Relaxed structures from a DFT study of Ti(CH3C(CH2)CH3)Br3 adsorbed on Al-terminated γ-TiAl(110)

They can include metastable forms and reference structures, such as a clean host or a free molecule. Learned potentials proposed many of the starting structures, and made any amorphous part.

A slab (Al48Br3C4H8Ti37), relaxed in rev-vdW-DF2 with the first 48 atoms held:
100
Lattice="12.1905 0 0 -4.0635 11.2331 0 0 0 27.5" pbc="T T F"
Al 0 1.404 6
Al 4.064 1.404 6
Al 8.127 1.404 6
Al 0 4.212 6
Al 4.064 4.212 6
Al 8.127 4.212 6
Al 0 7.021 6
Al 4.064 7.021 6
Al 8.127 7.021 6
Al 0 9.829 6
Al 4.064 9.829 6
Al 8.127 9.829 6
Ti 2.032 0 7.404
Ti 6.095 0 7.404
Ti 10.159 0 7.404
Ti 2.032 2.808 7.404
Ti 6.095 2.808 7.404
Ti 10.159 2.808 7.404
Ti -2.032 5.617 7.404
Ti 2.032 5.617 7.404
Ti 6.095 5.617 7.404
Ti -2.032 8.425 7.404
Ti 2.032 8.425 7.404
Ti 6.095 8.425 7.404
Al 0 1.404 8.808
Al 4.064 1.404 8.808
Al 8.127 1.404 8.808
Al 0 4.212 8.808
Al 4.064 4.212 8.808
Al 8.127 4.212 8.808
Al 0 7.021 8.808
Al 4.064 7.021 8.808
Al 8.127 7.021 8.808
Al 0 9.829 8.808
Al 4.064 9.829 8.808
Al 8.127 9.829 8.808
Ti 2.032 0 10.212
Ti 6.095 0 10.212
Ti 10.159 0 10.212
Ti 2.032 2.808 10.212
Ti 6.095 2.808 10.212
Ti 10.159 2.808 10.212
Ti -2.032 5.617 10.212
Ti 2.032 5.617 10.212
Ti 6.095 5.617 10.212
Ti -2.032 8.425 10.212
Ti 2.032 8.425 10.212
Ti 6.095 8.425 10.212
Al -0.006 1.412 11.622
Al 4.066 1.409 11.626
Al 8.13 1.4 11.624
Al -0.012 4.219 11.649
Al 4.067 4.215 11.628
Al -0.014 7 11.645
Al 4.063 7.035 11.636
Al 8.14 7.001 11.639
Al -0.003 9.828 11.616
Al 4.064 9.823 11.642
Al 8.13 9.831 11.615
Al 8.135 4.218 11.66
Ti 2.035 0.007 13.009
Ti 10.179 0.002 13.038
Ti 2.041 2.826 13.029
Ti 6.102 2.813 13.045
Ti 2.064 5.631 13.045
Ti 6.061 5.624 13.04
Ti -2.031 8.406 13.004
Ti 2.007 11.22 13.038
Ti 10.141 2.826 13.101
Ti 1.979 8.412 13.07
Ti 6.14 8.416 13.054
Ti 10.159 5.575 13.188
Al 0.017 1.398 14.329
Al 8.114 1.36 14.309
Al -0.033 9.845 14.342
Al 4.065 9.812 14.348
Al 8.164 9.844 14.333
Al 4.053 1.419 14.351
Al 4.068 4.216 14.387
Al 4.068 7.036 14.386
Al 0.061 4.203 14.493
Al -0.017 7.016 14.536
Al 8.129 7.028 14.492
Al 8.06 4.226 14.575
Ti 10.002 5.263 16.255
H 7.502 3.158 16.471
H 9.55 1.762 16.737
C 8.038 4.087 16.737
Br 0.142 3.971 16.927
Br -0.425 7.325 16.948
Br 8.301 7.309 16.938
H 7.318 4.794 17.169
C 9.25 3.765 17.522
C 9.562 2.298 17.701
H 10.553 2.14 18.15
H 8.81 1.821 18.358
H 9.982 5.646 18.471
C 9.547 4.644 18.722
H 8.636 4.89 19.296
H 10.291 4.17 19.376

A slab (Al48Br3C4H8Ti37), relaxed in rev-vdW-DF2 with the first 48 atoms held:
100
Lattice="12.1905 0 0 -4.0635 11.2331 0 0 0 27.5" pbc="T T F"
Al 0 1.404 6
Al 4.064 1.404 6
Al 8.127 1.404 6
Al 0 4.212 6
Al 4.064 4.212 6
Al 8.127 4.212 6
Al 0 7.021 6
Al 4.064 7.021 6
Al 8.127 7.021 6
Al 0 9.829 6
Al 4.064 9.829 6
Al 8.127 9.829 6
Ti 2.032 0 7.404
Ti 6.095 0 7.404
Ti 10.159 0 7.404
Ti 2.032 2.808 7.404
Ti 6.095 2.808 7.404
Ti 10.159 2.808 7.404
Ti -2.032 5.617 7.404
Ti 2.032 5.617 7.404
Ti 6.095 5.617 7.404
Ti -2.032 8.425 7.404
Ti 2.032 8.425 7.404
Ti 6.095 8.425 7.404
Al 0 1.404 8.808
Al 4.064 1.404 8.808
Al 8.127 1.404 8.808
Al 0 4.212 8.808
Al 4.064 4.212 8.808
Al 8.127 4.212 8.808
Al 0 7.021 8.808
Al 4.064 7.021 8.808
Al 8.127 7.021 8.808
Al 0 9.829 8.808
Al 4.064 9.829 8.808
Al 8.127 9.829 8.808
Ti 2.032 0 10.212
Ti 6.095 0 10.212
Ti 10.159 0 10.212
Ti 2.032 2.808 10.212
Ti 6.095 2.808 10.212
Ti 10.159 2.808 10.212
Ti -2.032 5.617 10.212
Ti 2.032 5.617 10.212
Ti 6.095 5.617 10.212
Ti -2.032 8.425 10.212
Ti 2.032 8.425 10.212
Ti 6.095 8.425 10.212
Al 0.007 1.415 11.616
Al 4.06 1.401 11.632
Al 8.126 1.393 11.643
Al 0.003 4.221 11.629
Al 4.068 4.214 11.617
Al 8.12 4.202 11.635
Al 0.007 7.024 11.627
Al 4.063 7.034 11.643
Al 8.12 7.013 11.634
Al -0.002 9.834 11.63
Al 4.058 9.838 11.647
Al 8.133 9.809 11.62
Ti 2.03 2.818 13.028
Ti 10.171 2.795 13.044
Ti 2.048 5.643 13.038
Ti 10.159 5.611 13.033
Ti -2.018 8.413 13.045
Ti -2.073 11.229 13.014
Ti 6.193 11.228 13.022
Ti 6.103 2.776 13.084
Ti 6.081 5.607 13.06
Ti 6.089 8.426 13.063
Ti 2.044 8.459 13.075
Ti 6.035 0.018 13.158
Al 4.043 4.218 14.3
Al -0.008 7.002 14.341
Al 0.021 1.415 14.379
Al 8.232 1.389 14.449
Al 0.014 4.216 14.352
Al 8.136 4.205 14.35
Al 8.135 7.014 14.353
Al -0.095 9.812 14.43
Al 8.151 9.814 14.369
Al 4.115 9.852 14.351
Al 3.938 1.426 14.463
Al 4.07 7.026 14.505
Ti 6.026 0.061 15.827
H 3.178 5.81 16.912
H 6.716 5.917 16.94
H 2.917 7.649 16.947
H 6.317 8.525 16.915
Br 8.047 1.064 17.031
Br 4.44 1.777 16.955
C 3.615 6.809 16.98
Br 0.765 9.416 16.974
H 5.348 4.854 17.377
C 4.904 6.979 17.378
H 4.741 9.139 17.491
C 5.824 5.821 17.587
C 5.481 8.337 17.615
H 6.192 5.815 18.627
H 5.902 8.399 18.632

A slab (Al48Br3C4H8Ti37), relaxed in rev-vdW-DF2 with the first 48 atoms held:
100
Lattice="12.1905 0 0 -4.0635 11.2331 0 0 0 27.5" pbc="T T F"
Al 0 1.404 6
Al 4.064 1.404 6
Al 8.127 1.404 6
Al 0 4.212 6
Al 4.064 4.212 6
Al 8.127 4.212 6
Al 0 7.021 6
Al 4.064 7.021 6
Al 8.127 7.021 6
Al 0 9.829 6
Al 4.064 9.829 6
Al 8.127 9.829 6
Ti 2.032 0 7.404
Ti 6.095 0 7.404
Ti 10.159 0 7.404
Ti 2.032 2.808 7.404
Ti 6.095 2.808 7.404
Ti 10.159 2.808 7.404
Ti -2.032 5.617 7.404
Ti 2.032 5.617 7.404
Ti 6.095 5.617 7.404
Ti -2.032 8.425 7.404
Ti 2.032 8.425 7.404
Ti 6.095 8.425 7.404
Al 0 1.404 8.808
Al 4.064 1.404 8.808
Al 8.127 1.404 8.808
Al 0 4.212 8.808
Al 4.064 4.212 8.808
Al 8.127 4.212 8.808
Al 0 7.021 8.808
Al 4.064 7.021 8.808
Al 8.127 7.021 8.808
Al 0 9.829 8.808
Al 4.064 9.829 8.808
Al 8.127 9.829 8.808
Ti 2.032 0 10.212
Ti 6.095 0 10.212
Ti 10.159 0 10.212
Ti 2.032 2.808 10.212
Ti 6.095 2.808 10.212
Ti 10.159 2.808 10.212
Ti -2.032 5.617 10.212
Ti 2.032 5.617 10.212
Ti 6.095 5.617 10.212
Ti -2.032 8.425 10.212
Ti 2.032 8.425 10.212
Ti 6.095 8.425 10.212
Al 0.012 1.398 11.649
Al 8.123 1.402 11.627
Al 0.006 4.205 11.622
Al 4.061 4.217 11.624
Al 8.124 4.208 11.626
Al -0.003 7.019 11.615
Al 4.064 7.027 11.642
Al 8.13 7.022 11.616
Al -0.013 9.85 11.64
Al 4.064 9.815 11.636
Al 8.142 9.85 11.645
Al 4.056 1.399 11.66
Ti 6.089 2.804 13.045
Ti 10.149 2.791 13.029
Ti 2.011 5.616 13.038
Ti 6.12 5.63 13.038
Ti 10.155 5.611 13.009
Ti -2.032 8.444 13.005
Ti 2.065 11.227 13.04
Ti 6.063 11.22 13.045
Ti 2.049 2.792 13.101
Ti 1.987 8.435 13.055
Ti 6.148 8.439 13.07
Ti 2.033 0.043 13.189
Al -0.018 4.22 14.329
Al 4.077 4.258 14.307
Al -0.037 7.007 14.333
Al 4.063 7.039 14.348
Al 8.161 7.006 14.342
Al 8.123 1.401 14.387
Al 8.137 4.199 14.351
Al 4.058 9.814 14.386
Al -0.062 1.414 14.492
Al -0.002 9.823 14.494
Al 8.145 9.835 14.536
Al 4.132 1.392 14.575
Ti 2.188 0.362 16.256
H 4.688 2.469 16.469
C 4.152 1.54 16.738
H 2.645 3.864 16.722
Br -0.143 1.651 16.926
Br 8.552 9.532 16.949
Br -0.177 9.552 16.941
H 4.871 0.834 17.172
C 2.937 1.866 17.518
C 2.626 3.333 17.69
H 1.633 3.494 18.132
H 3.375 3.813 18.348
H -1.862 11.225 18.48
C 2.639 0.994 18.724
H 3.549 0.751 19.301
H 1.895 1.475 19.373

A slab (Al48Br3C4H8Ti37), relaxed in rev-vdW-DF2 with the first 48 atoms held:
100
Lattice="12.1905 0 0 -4.0635 11.2331 0 0 0 27.5" pbc="T T F"
Al 0 1.404 6
Al 4.064 1.404 6
Al 8.127 1.404 6
Al 0 4.212 6
Al 4.064 4.212 6
Al 8.127 4.212 6
Al 0 7.021 6
Al 4.064 7.021 6
Al 8.127 7.021 6
Al 0 9.829 6
Al 4.064 9.829 6
Al 8.127 9.829 6
Ti 2.032 0 7.404
Ti 6.095 0 7.404
Ti 10.159 0 7.404
Ti 2.032 2.808 7.404
Ti 6.095 2.808 7.404
Ti 10.159 2.808 7.404
Ti -2.032 5.617 7.404
Ti 2.032 5.617 7.404
Ti 6.095 5.617 7.404
Ti -2.032 8.425 7.404
Ti 2.032 8.425 7.404
Ti 6.095 8.425 7.404
Al 0 1.404 8.808
Al 4.064 1.404 8.808
Al 8.127 1.404 8.808
Al 0 4.212 8.808
Al 4.064 4.212 8.808
Al 8.127 4.212 8.808
Al 0 7.021 8.808
Al 4.064 7.021 8.808
Al 8.127 7.021 8.808
Al 0 9.829 8.808
Al 4.064 9.829 8.808
Al 8.127 9.829 8.808
Ti 2.032 0 10.212
Ti 6.095 0 10.212
Ti 10.159 0 10.212
Ti 2.032 2.808 10.212
Ti 6.095 2.808 10.212
Ti 10.159 2.808 10.212
Ti -2.032 5.617 10.212
Ti 2.032 5.617 10.212
Ti 6.095 5.617 10.212
Ti -2.032 8.425 10.212
Ti 2.032 8.425 10.212
Ti 6.095 8.425 10.212
Al -0.006 1.396 11.634
Al 4.07 1.407 11.627
Al 8.127 1.417 11.643
Al 0.006 4.192 11.62
Al 4.062 4.218 11.63
Al 8.122 4.222 11.647
Al 0.007 7.032 11.616
Al 4.06 7.017 11.632
Al 8.126 7.009 11.644
Al 0.004 9.837 11.629
Al 4.068 9.831 11.617
Al 8.12 9.818 11.635
Ti 6.112 0.026 13.039
Ti 2.045 2.796 13.045
Ti -1.933 5.611 13.022
Ti 1.991 5.612 13.014
Ti -2.019 8.41 13.045
Ti 2.031 8.434 13.028
Ti -2.032 11.226 13.033
Ti 6.108 2.841 13.075
Ti 10.153 2.808 13.062
Ti 6.103 8.392 13.085
Ti 6.082 11.223 13.06
Ti 6.034 5.634 13.158
Al 4.055 1.385 14.341
Al 4.043 9.834 14.301
Al 8.137 9.82 14.35
Al 0.01 1.396 14.352
Al 0.025 4.197 14.369
Al 3.968 4.194 14.429
Al 8.18 4.234 14.351
Al 0.021 7.031 14.379
Al 8.231 7.004 14.449
Al 0.014 9.832 14.352
Al 8.135 1.409 14.504
Al 3.938 7.042 14.464
Ti 6.026 5.672 15.827
H 7.206 0.243 16.916
H 10.73 0.173 16.901
H 10.477 2.802 16.912
C 7.69 1.22 16.981
H 7.032 2.092 16.952
Br 4.826 3.794 16.971
Br 8.049 6.667 17.032
Br 4.437 7.383 16.957
C 8.987 1.33 17.374
H 5.262 10.42 17.394
H 8.93 3.497 17.475
C 9.855 0.131 17.576
C 9.629 2.66 17.607
H 10.253 0.12 18.605
H 10.046 2.706 18.627

A slab (Al48Br3C4H8Ti37, net moment 0.3 μB), relaxed in rev-vdW-DF2 with the first 48 atoms held:
100
Lattice="12.1905 0 0 -4.0635 11.2331 0 0 0 27.5" pbc="T T F"
Al 0 1.404 6
Al 4.064 1.404 6
Al 8.127 1.404 6
Al 0 4.212 6
Al 4.064 4.212 6
Al 8.127 4.212 6
Al 0 7.021 6
Al 4.064 7.021 6
Al 8.127 7.021 6
Al 0 9.829 6
Al 4.064 9.829 6
Al 8.127 9.829 6
Ti 2.032 0 7.404
Ti 6.095 0 7.404
Ti 10.159 0 7.404
Ti 2.032 2.808 7.404
Ti 6.095 2.808 7.404
Ti 10.159 2.808 7.404
Ti -2.032 5.617 7.404
Ti 2.032 5.617 7.404
Ti 6.095 5.617 7.404
Ti -2.032 8.425 7.404
Ti 2.032 8.425 7.404
Ti 6.095 8.425 7.404
Al 0 1.404 8.808
Al 4.064 1.404 8.808
Al 8.127 1.404 8.808
Al 0 4.212 8.808
Al 4.064 4.212 8.808
Al 8.127 4.212 8.808
Al 0 7.021 8.808
Al 4.064 7.021 8.808
Al 8.127 7.021 8.808
Al 0 9.829 8.808
Al 4.064 9.829 8.808
Al 8.127 9.829 8.808
Ti 2.032 0 10.212
Ti 6.095 0 10.212
Ti 10.159 0 10.212
Ti 2.032 2.808 10.212
Ti 6.095 2.808 10.212
Ti 10.159 2.808 10.212
Ti -2.032 5.617 10.212
Ti 2.032 5.617 10.212
Ti 6.095 5.617 10.212
Ti -2.032 8.425 10.212
Ti 2.032 8.425 10.212
Ti 6.095 8.425 10.212
Al 0 1.417 11.643
Al 4.057 1.397 11.634
Al 8.134 1.406 11.626
Al -0.005 4.222 11.649
Al 4.069 4.192 11.621
Al 8.125 4.218 11.63
Al -0.001 7.009 11.644
Al 4.071 7.032 11.617
Al 8.124 7.017 11.634
Al -0.007 9.819 11.635
Al 4.068 9.836 11.63
Al 8.132 9.83 11.617
Ti 10.176 0.024 13.039
Ti 6.111 2.797 13.045
Ti 2.13 5.611 13.023
Ti 6.054 5.612 13.015
Ti 2.042 8.41 13.045
Ti 6.098 8.433 13.031
Ti 2.031 11.226 13.032
Ti 2.022 2.809 13.065
Ti 10.171 2.84 13.072
Ti -2.025 8.391 13.084
Ti -2.046 11.224 13.059
Ti 10.098 5.633 13.155
Al 8.12 1.384 14.34
Al 0.008 9.821 14.348
Al 8.11 9.833 14.303
Al 4.072 1.397 14.352
Al 0.048 4.236 14.36
Al 4.088 4.196 14.37
Al 8.031 4.193 14.429
Al 4.085 7.031 14.38
Al 4.077 9.831 14.351
Al 0.008 1.408 14.505
Al 0.106 7.006 14.453
Al 8.006 7.041 14.477
Ti 10.094 5.668 15.828
H 2.615 0.196 16.907
H 11.279 0.236 16.917
H 2.34 2.822 16.911
C -0.435 1.218 16.98
H 11.091 2.084 16.95
Br 8.879 3.791 16.968
Br -0.09 6.725 17.026
Br 8.486 7.382 16.968
C 0.861 1.338 17.374
H -2.846 10.43 17.394
H 0.787 3.505 17.473
C 1.738 0.146 17.578
C 1.492 2.673 17.606
H 2.132 0.139 18.608
H 1.909 2.723 18.625

A slab (Al48Br3C4H8Ti37), relaxed in rev-vdW-DF2 with the first 48 atoms held:
100
Lattice="12.1905 0 0 -4.0635 11.2331 0 0 0 27.5" pbc="T T F"
Al 0 1.404 6
Al 4.064 1.404 6
Al 8.127 1.404 6
Al 0 4.212 6
Al 4.064 4.212 6
Al 8.127 4.212 6
Al 0 7.021 6
Al 4.064 7.021 6
Al 8.127 7.021 6
Al 0 9.829 6
Al 4.064 9.829 6
Al 8.127 9.829 6
Ti 2.032 0 7.404
Ti 6.095 0 7.404
Ti 10.159 0 7.404
Ti 2.032 2.808 7.404
Ti 6.095 2.808 7.404
Ti 10.159 2.808 7.404
Ti -2.032 5.617 7.404
Ti 2.032 5.617 7.404
Ti 6.095 5.617 7.404
Ti -2.032 8.425 7.404
Ti 2.032 8.425 7.404
Ti 6.095 8.425 7.404
Al 0 1.404 8.808
Al 4.064 1.404 8.808
Al 8.127 1.404 8.808
Al 0 4.212 8.808
Al 4.064 4.212 8.808
Al 8.127 4.212 8.808
Al 0 7.021 8.808
Al 4.064 7.021 8.808
Al 8.127 7.021 8.808
Al 0 9.829 8.808
Al 4.064 9.829 8.808
Al 8.127 9.829 8.808
Ti 2.032 0 10.212
Ti 6.095 0 10.212
Ti 10.159 0 10.212
Ti 2.032 2.808 10.212
Ti 6.095 2.808 10.212
Ti 10.159 2.808 10.212
Ti -2.032 5.617 10.212
Ti 2.032 5.617 10.212
Ti 6.095 5.617 10.212
Ti -2.032 8.425 10.212
Ti 2.032 8.425 10.212
Ti 6.095 8.425 10.212
Al -0.006 1.416 11.639
Al 4.056 1.39 11.627
Al 8.134 1.423 11.638
Al 0.006 4.202 11.623
Al 4.053 4.216 11.616
Al 8.136 4.199 11.64
Al 0.003 7.032 11.613
Al 4.062 7.025 11.62
Al -0.004 9.833 11.635
Al 4.068 9.836 11.621
Al 8.122 9.83 11.62
Al 8.128 7.006 11.653
Ti 6.112 0.016 13.047
Ti 10.158 0.029 13.041
Ti 2.068 2.802 13.03
Ti 6.02 2.808 13.038
Ti -1.977 5.596 13.007
Ti 2.026 5.623 13.036
Ti 6.06 5.592 13.005
Ti -2.047 8.425 13.033
Ti 2.045 8.44 13.031
Ti 6.094 8.435 13.021
Ti 1.998 0.007 13.058
Ti 10.196 2.825 13.186
Al 4.08 7.02 14.346
Al -0.004 7.055 14.322
Al -0.004 9.841 14.348
Al 4.08 9.822 14.341
Al 8.113 9.817 14.33
Al 4.049 1.39 14.385
Al 0.094 4.233 14.446
Al 4.046 4.222 14.38
Al 0.043 1.411 14.516
Al 8.07 1.401 14.45
Al 8.092 4.192 14.463
Al 8.099 7.022 14.529
Ti 10.059 3.008 15.93
C 8.344 4.667 16.507
C 8.132 6.204 16.467
H 5.954 6.005 16.665
H -1.962 6.853 16.697
Br 11.738 1.144 16.939
H 7.421 4.174 16.862
Br -0.307 4.576 16.922
Br 8.259 1.435 16.962
C 6.794 6.541 17.135
H 6.57 7.621 17.085
C 9.25 6.971 17.181
H 9.026 8.05 17.215
H 9.093 4.422 17.302
H 6.822 6.252 18.204
H 9.347 6.616 18.227
